Relaxed structures: Cs2RuCl6

In Cs2RuCl6, one Cs atom in 8 was replaced by Rb or Sr. All runs used one cell of 36 atoms, in which the atoms and the lattice relaxed.

Cs2RuCl6 (Fm-3m), spin-polarized, relaxed in r2SCAN:
{"group": "Fm-3m", "cell": {"a": 10.287}, "sites": [["Cl", "24e", 0, 0, 0.2277], ["Cs", "8c", 0.25, 0.25, 0.25], ["Ru", "4a", 0, 0, 0]]}

Cs2RuCl6 (Fm-3m), spin-polarized, relaxed in PBEsol:
{"group": "Fm-3m", "cell": {"a": 10.128}, "sites": [["Cl", "24e", 0, 0, 0.2293], ["Cs", "8c", 0.25, 0.25, 0.25], ["Ru", "4a", 0, 0, 0]]}

Cs2RuCl6 (Fm-3m), spin-polarized, relaxed in r2SCAN+rVV10:
{"group": "Fm-3m", "cell": {"a": 10.09}, "sites": [["Cl", "24e", 0, 0, 0.2319], ["Cs", "8c", 0.25, 0.25, 0.25], ["Ru", "4a", 0, 0, 0]]}

Rb substituting for Cs in Cs2RuCl6 (Fm-3m), 1 in 8, spin-polarized, relaxed in r2SCAN:
{"group": "P-43m", "cell": {"a": 10.28}, "sites": [["Cl", "12i", 0.0238, 0.2521, 0.7479], ["Cl", "12i", 0.2524, 0.2524, 0.52], ["Cs", "1a", 0, 0, 0], ["Cs", "3c", 0, 0.5, 0.5], ["Cs", "3d", 0, 0, 0.5], ["Rb", "1b", 0.5, 0.5, 0.5], ["Ru", "4e", 0.2522, 0.2522, 0.7478]]}

Rb substituting for Cs in Cs2RuCl6 (Fm-3m), 1 in 8, spin-polarized, relaxed in PBEsol:
{"group": "P-43m", "cell": {"a": 10.091}, "sites": [["Cl", "12i", 0.0227, 0.2522, 0.7478], ["Cl", "12i", 0.2534, 0.2534, 0.517], ["Cs", "1a", 0, 0, 0], ["Cs", "3c", 0, 0.5, 0.5], ["Cs", "3d", 0, 0, 0.5], ["Rb", "1b", 0.5, 0.5, 0.5], ["Ru", "4e", 0.2533, 0.2533, 0.7467]]}

Rb substituting for Cs in Cs2RuCl6 (Fm-3m), 1 in 8, spin-polarized, relaxed in r2SCAN+rVV10:
{"group": "P-43m", "cell": {"a": 10.085}, "sites": [["Cl", "12i", 0.0195, 0.252, 0.748], ["Cl", "12i", 0.2524, 0.2524, 0.516], ["Cs", "1a", 0, 0, 0], ["Cs", "3c", 0, 0.5, 0.5], ["Cs", "3d", 0, 0, 0.5], ["Rb", "1b", 0.5, 0.5, 0.5], ["Ru", "4e", 0.252, 0.252, 0.748]]}

Sr substituting for Cs in Cs2RuCl6 (Fm-3m), 1 in 8, spin-polarized, relaxed in r2SCAN:
36
Lattice="-0.001 0.001 10.4163 0.0073 -10.1118 -0.001 10.1118 -0.0073 -0.001" pbc="T T T"
Cl 2.466 -9.983 0.041
Cl 0.127 -7.642 0.043
Cl 4.924 -7.525 0.041
Cl 2.582 -5.186 0.043
Ru 0.095 -10.013 0.076
Cl 7.863 -10.031 0.139
Ru 4.954 -5.154 0.076
Cl 7.297 -5.141 0.137
Cl 4.964 -2.811 0.14
Cl 0.075 -2.245 0.138
Sr 2.526 -7.585 1.957
Cl 0.265 -9.844 2.435
Cl 4.785 -5.324 2.435
Cs 7.58 -7.586 2.625
Cs 2.519 -2.527 2.626
Cs 7.575 -2.53 2.599
Cl 4.797 -9.856 2.813
Cl 0.249 -5.308 2.816
Cl 7.304 -10.047 5.111
Cl 7.852 -5.122 5.111
Cl 0.056 -2.799 5.112
Cl 4.981 -2.251 5.112
Cl 2.632 -10.048 5.242
Ru 4.956 -10.015 5.181
Cl 4.989 -7.691 5.242
Cl 0.054 -7.47 5.246
Ru 0.088 -5.147 5.184
Cl 2.411 -5.114 5.246
Cl 5.052 -10.111 7.534
Cl 10.103 -5.057 7.536
Cs 2.523 -7.582 7.766
Cs 7.579 -7.585 7.855
Cs 2.519 -2.526 7.856
Cs 7.573 -2.528 7.875
Cl 0.025 -10.079 8.153
Cl 5.02 -5.084 8.153

Sr substituting for Cs in Cs2RuCl6 (Fm-3m), 1 in 8, spin-polarized, relaxed in PBEsol:
36
Lattice="-0.0005 0.0005 10.17 0.0087 -9.9501 -0.0005 9.9501 -0.0087 -0.0005" pbc="T T T"
Cl 7.74 -9.865 0.13
Ru 0.114 -9.83 0.094
Cl 2.445 -9.796 0.08
Cl 0.148 -7.5 0.08
Cl 4.819 -7.423 0.08
Cl 2.522 -5.126 0.08
Ru 4.853 -5.092 0.094
Cl 7.177 -5.066 0.131
Cl 4.879 -2.767 0.13
Cl 0.08 -2.205 0.131
Sr 2.486 -7.463 2.111
Cl 0.25 -9.695 2.423
Cl 4.718 -5.227 2.423
Cs 7.46 -7.466 2.573
Cs 2.48 -2.488 2.573
Cs 7.454 -2.49 2.551
Cl 4.74 -9.717 2.698
Cl 0.234 -5.211 2.702
Cl 7.199 -9.886 4.992
Ru 4.868 -9.846 5.034
Ru 0.101 -5.078 5.038
Cl 7.72 -5.046 4.991
Cl 0.06 -2.748 4.992
Cl 4.9 -2.226 4.992
Cl 2.56 -9.854 5.062
Cl 4.877 -7.538 5.062
Cl 0.09 -7.386 5.07
Cl 2.409 -5.068 5.07
Cl 4.949 -9.927 7.363
Cl 0.017 -4.994 7.366
Cs 2.484 -7.462 7.583
Cs 7.458 -7.465 7.632
Cs 2.478 -2.485 7.633
Cs 7.454 -2.49 7.655
Cl 0.043 -9.901 7.943
Cl 4.924 -5.02 7.943
